Relaxed structures: P63/mmc Zr2InN(0001) on Fm-3m CdF2(111)

4 cells of Zr2InN(0001) on 3 of CdF2(111), with [2-1-10] along [1-21]; the film is strained by +0.2% and +0.2% in the plane and −0.2% along its normal. The learned potential PET-MAD placed the film on the substrate, for up to three pairs of terminations. DFT then relaxed up to 6 Å on each side of the interface, with the rest of the substrate held and the rest of the film rigid, and the same atoms of each slab alone.

The interface (18 Cd, 36 F, 8 In, 8 N and 16 Zr atoms), relaxed in r2SCAN+rVV10:
86
Lattice="0 6.5872 0 -5.7047 -3.2936 0 0 0 46.08" pbc="T T F"
F -5.703 -3.29 7.074
F -3.802 0.004 7.074
F -1.9 3.297 7.074
Cd -3.8 -2.193 7.852
Cd -5.701 1.1 7.852
Cd -1.898 1.1 7.852
F -5.703 -1.096 8.648
F -1.899 -1.096 8.648
F -3.801 2.197 8.648
F -3.802 -2.195 10.191
F -5.704 1.099 10.191
F -1.901 1.099 10.191
Cd -5.704 -1.098 10.954
Cd -1.901 -1.098 10.954
Cd -3.803 2.196 10.954
F -3.804 0 11.736
F 0 0 11.736
F -1.902 3.293 11.736
F -1.902 -1.098 13.275
F -3.803 2.196 13.275
F 0 2.196 13.275
Cd -3.803 0 14.052
Cd 0 0 14.052
Cd -1.902 3.294 14.052
F -3.803 -2.196 14.828
F -1.902 1.098 14.828
F 0 4.391 14.828
F -3.803 0 16.381
F 0 0 16.381
F -1.902 3.294 16.381
Cd -3.803 -2.196 17.157
Cd -1.902 1.098 17.157
Cd 0 4.391 17.157
F -1.902 -1.098 17.933
F -3.803 2.196 17.933
F 0 2.196 17.933
F -3.757 -2.139 19.487
F -5.679 1.032 19.489
F -1.974 1.111 19.489
Cd -5.698 -1.14 20.251
Cd -1.867 -1.071 20.251
Cd -3.843 2.215 20.251
F -0.001 0.001 20.852
F -1.9 3.294 20.961
F -3.802 0.003 21.124
F -0.248 1.943 22.679
F -3.896 2.543 22.676
F -1.552 5.398 22.678
Cd -1.899 3.294 23.184
Cd -3.797 0.007 23.364
Cd -5.702 3.294 23.92
F -2.634 1.997 25.154
F -0.395 3.305 25.161
F -2.659 4.59 25.161
Zr -3.807 -0.013 26.422
Zr -0.945 1.635 26.542
Zr -3.81 3.286 26.541
Zr -0.944 4.949 26.539
N -2.861 -1.615 27.797
N -5.667 0.005 27.798
N -2.866 1.616 27.791
N -5.702 3.291 27.755
Zr -4.748 -1.644 29.025
Zr -1.899 0.008 29.025
Zr -4.743 1.649 29.025
Zr -1.895 3.298 29.023
In -3.793 0.008 31.474
In -0.941 1.655 31.474
In -3.793 3.302 31.474
In -0.941 4.948 31.474
Zr -4.746 -1.637 33.938
Zr -1.894 0.01 33.938
Zr -4.746 1.657 33.938
Zr -1.894 3.303 33.938
N -5.698 -3.285 35.202
N -2.845 -1.638 35.202
N -5.698 0.009 35.202
N -2.845 1.656 35.202
Zr -3.798 0.009 36.422
Zr -0.946 1.656 36.422
Zr -3.798 3.303 36.422
Zr -0.946 4.95 36.422
In -4.739 -1.639 38.911
In -1.887 0.008 38.911
In -4.739 1.655 38.911
In -1.887 3.301 38.911

The strained slab of P63/mmc Zr2InN(0001) alone (8 In, 8 N and 16 Zr atoms), relaxed in r2SCAN+rVV10:
32
Lattice="0 6.5872 0 -5.7047 -3.2936 0 0 0 25.6" pbc="T T F"
Zr -3.803 -0.003 6.627
Zr -0.951 1.644 6.627
Zr -3.803 3.29 6.627
Zr -0.951 4.937 6.627
N -5.701 -3.29 7.864
N -2.849 -1.644 7.864
N -5.702 0.003 7.864
N -2.849 1.65 7.864
Zr -4.748 -1.639 9.082
Zr -1.896 0.008 9.082
Zr -4.748 1.655 9.082
Zr -1.896 3.301 9.082
In -3.798 0.005 11.553
In -0.946 1.652 11.553
In -3.798 3.299 11.553
In -0.946 4.946 11.553
Zr -4.751 -1.64 14.017
Zr -1.899 0.007 14.017
Zr -4.751 1.654 14.017
Zr -1.899 3.301 14.017
N -5.703 -3.287 15.281
N -2.85 -1.641 15.281
N -5.703 0.006 15.281
N -2.85 1.653 15.281
Zr -3.803 0.006 16.501
Zr -0.951 1.653 16.501
Zr -3.803 3.3 16.501
Zr -0.951 4.947 16.501
In -4.745 -1.642 18.99
In -1.892 0.005 18.99
In -4.745 1.652 18.99
In -1.892 3.299 18.99
